Relaxed surfaces of Ba2TaSbP2 (Pnma)

Miller indices refer to the conventional cell with roughly a = 12.8 Å, b = 4.3 Å, c = 13.1 Å. A slab's termination, or an adsorbate's site, needn't be the most stable one. Unless it was free, the lattice is the bulk crystal's, which may come from another functional.

A (001) slab (8 Ba, 8 P, 4 Sb and 4 Ta atoms), relaxed in r2SCAN+rVV10:
24
Lattice="4.3558 0 0 0 12.739 0 0 0 30.1532" pbc="T T F"
Ba 3.267 3.84 8.218
P 1.089 1.738 9.13
Sb 1.089 5.623 10.09
Ba 3.267 12.517 10.651
Ta 1.089 3.125 11.005
P 3.267 9.249 11.328
P 3.267 2.897 12.093
Ta 1.089 9.465 12.36
Ba 3.267 6.213 12.895
Sb 1.089 11.985 13.207
P 1.089 8.159 14.292
Ba 1.089 2.328 14.774
Ba 3.267 10.411 15.379
P 3.267 4.58 15.861
Sb 3.267 0.754 16.946
Ba 1.089 6.526 17.258
Ta 3.267 3.274 17.794
P 1.089 9.842 18.061
P 1.089 3.49 18.825
Ta 3.267 9.614 19.148
Ba 1.089 0.222 19.502
Sb 3.267 7.116 20.064
P 3.267 11.001 21.023
Ba 1.089 8.899 21.935

A (102) slab (32 Ba, 32 P, 16 Sb and 16 Ta atoms), relaxed in r2SCAN+rVV10:
96
Lattice="8.7117 0 0 0 28.8953 0 0 0 26.283" pbc="T T F"
Ba 1.098 22.907 8.043
Ba 5.444 22.94 8.021
P 3.274 1.828 8.112
P 7.63 1.831 8.114
Ba 3.272 27.432 8.373
Ba 7.631 27.438 8.369
P 1.099 17.244 8.509
Sb 2.561 13.569 8.577
Sb 8.356 13.561 8.568
P 1.098 7.638 8.709
P 5.452 7.649 8.696
P 5.447 16.38 8.705
Ba 3.236 10.081 8.835
Ba 7.669 10.077 8.835
Ba 3.278 5.195 9.079
Ba 7.626 5.195 9.078
Sb 3.297 20.559 9.08
Sb 7.601 20.557 9.066
Ta 1.096 1.606 9.169
Ta 5.451 1.602 9.169
Ta 7.805 16.153 9.245
Ta 3.099 16.161 9.269
P 3.276 24.522 9.806
P 7.623 24.53 9.797
P 1.095 28.427 10.291
P 5.451 28.422 10.29
Ta 3.281 22.449 10.94
Ta 7.614 22.455 10.919
Ta 1.098 7.857 11.017
Ta 5.452 7.894 10.994
Sb 1.095 3.433 11.067
Sb 5.453 3.426 11.068
Ba 5.447 13.992 11.34
Ba 5.451 18.71 11.253
Ba 1.095 18.867 11.344
Sb 5.453 10.509 11.446
Sb 1.098 10.444 11.51
P 7.721 16.341 11.578
P 3.183 16.354 11.611
Ba 1.095 13.883 11.765
P 3.289 7.134 11.871
P 7.617 7.135 11.869
P 1.096 22.206 12.014
P 5.444 22.155 12.029
Ba 1.103 25.583 12.112
Ba 5.44 25.581 12.113
Ba 3.273 1.014 12.337
Ba 7.63 1.015 12.331
Ba 1.096 5.392 13.887
Ba 5.453 5.393 13.882
Ba 3.286 9.722 14.106
Ba 7.623 9.72 14.106
P 3.282 13.148 14.19
P 7.63 13.097 14.204
P 1.109 28.167 14.35
P 5.437 28.169 14.348
Ba 7.632 21.419 14.454
P 5.543 18.949 14.608
P 1.005 18.961 14.64
Sb 7.628 24.859 14.709
Sb 3.273 24.793 14.773
Ba 7.631 16.436 14.874
Ba 3.279 21.31 14.878
Ba 3.275 16.592 14.966
Sb 3.273 2.982 15.151
Sb 7.631 2.974 15.152
Ta 3.274 27.409 15.225
Ta 7.628 27.446 15.202
Ta 1.112 12.847 15.3
Ta 5.445 12.853 15.279
P 3.275 6.881 15.929
P 7.631 6.876 15.928
P 1.103 10.773 16.422
P 5.451 10.781 16.413
Ta 5.627 19.141 16.949
Ta 3.275 4.806 17.05
Ta 7.63 4.802 17.049
Ta 0.921 19.149 16.974
Ba 1.1 1.212 17.141
Ba 5.448 1.213 17.14
Sb 5.429 14.744 17.139
Sb 1.125 14.745 17.153
Ba 1.057 25.226 17.384
Ba 5.49 25.222 17.384
P 3.279 18.923 17.514
P 3.275 27.654 17.523
P 7.628 27.665 17.51
Sb 6.165 21.734 17.642
P 7.627 18.058 17.71
Sb 0.37 21.742 17.651
Ba 5.454 7.871 17.846
Ba 1.095 7.865 17.85
P 1.097 4.577 18.105
P 5.452 4.579 18.106
Ba 3.282 12.362 18.198
Ba 7.628 12.396 18.176

A (100) slab (8 Ba, 8 P, 4 Sb and 4 Ta atoms), relaxed in r2SCAN+rVV10:
24
Lattice="4.3558 0 0 0 13.631 0 0 0 28.1222" pbc="T T F"
Ba 1.089 4.659 8.317
Sb 3.267 2.053 8.462
P 1.089 7.487 9.612
Ba 1.089 13.316 9.991
P 3.267 10.683 10.362
Ta 1.089 9.516 10.664
Ta 3.267 2.722 11.047
P 1.089 3.804 11.355
Ba 3.267 6.532 11.893
P 3.267 0.751 12.241
Sb 1.089 8.873 13.249
Ba 3.267 11.464 13.772
Ba 1.089 2.167 14.35
Sb 3.267 4.758 14.873
P 1.089 12.88 15.881
Ba 1.089 7.099 16.229
P 3.267 9.827 16.768
Ta 1.089 10.909 17.076
Ta 3.267 4.115 17.458
P 1.089 2.948 17.76
Ba 3.267 0.315 18.132
P 3.267 6.144 18.51
Sb 1.089 11.578 19.66
Ba 3.267 8.972 19.805

A (103) slab (24 Ba, 24 P, 12 Sb and 12 Ta atoms), relaxed in r2SCAN+rVV10:
72
Lattice="4.3558 0 0 0 40.5753 0 0 0 30.8663" pbc="T T F"
Ba 3.267 32.161 8.141
P 1.089 29.86 8.309
P 3.267 24.151 8.639
Ba 3.267 27.548 9.079
Ba 3.267 20.952 9.388
Ba 1.089 16.466 9.681
Ta 1.089 24.106 9.723
Ta 1.089 30.54 10.544
Sb 1.089 33.199 10.502
Sb 3.267 14.286 11.031
P 1.089 10.644 11.076
P 1.089 22.225 11.135
P 3.267 18.308 11.206
Sb 1.089 26.187 11.335
P 3.267 29.957 11.497
Sb 3.267 7.288 11.575
Ta 3.267 9.972 11.822
Ba 3.267 3.927 12.231
P 1.089 1.465 12.482
Ta 3.267 16.406 12.613
P 3.267 36.252 12.789
Ba 3.267 24.011 12.967
Ba 3.267 39.649 13.215
Ba 3.267 32.844 13.325
Ba 1.089 19.686 13.352
Ba 1.089 12.84 13.517
P 1.089 16.309 13.726
Ta 1.089 36.104 13.827
Ba 1.089 28.572 13.883
P 3.267 10.508 14.116
Ba 1.089 8.102 14.362
Ta 1.089 2.038 14.718
Sb 1.089 4.665 14.822
P 1.089 22.584 15.178
P 1.089 34.244 15.245
Sb 3.267 26.363 15.42
Sb 1.089 38.21 15.446
P 3.267 30.329 15.621
P 3.267 1.414 15.688
Sb 3.267 19.332 16.044
Ta 3.267 21.96 16.148
Ba 3.267 15.896 16.504
P 1.089 13.489 16.75
Ta 3.267 28.469 17.039
Ba 3.267 36.001 16.984
P 3.267 7.688 17.14
Ba 3.267 11.158 17.349
Ba 3.267 4.311 17.514
Ba 1.089 31.729 17.541
Ba 1.089 24.923 17.651
Ba 1.089 40.562 17.899
P 1.089 28.321 18.077
Ta 1.089 7.591 18.253
P 3.267 22.532 18.385
Ba 1.089 20.07 18.635
Ta 1.089 14.025 19.045
Sb 1.089 16.709 19.291
P 1.089 34.615 19.37
Sb 3.267 38.386 19.531
P 3.267 1.772 19.731
P 1.089 5.69 19.66
Sb 1.089 9.711 19.835
P 3.267 13.353 19.79
Ta 3.267 34.033 20.322
Sb 3.267 31.374 20.364
Ta 3.267 40.466 21.143
Ba 3.267 7.531 21.185
Ba 1.089 3.045 21.478
Ba 1.089 37.025 21.788
P 1.089 40.422 22.227
P 3.267 34.713 22.557
Ba 1.089 32.412 22.725
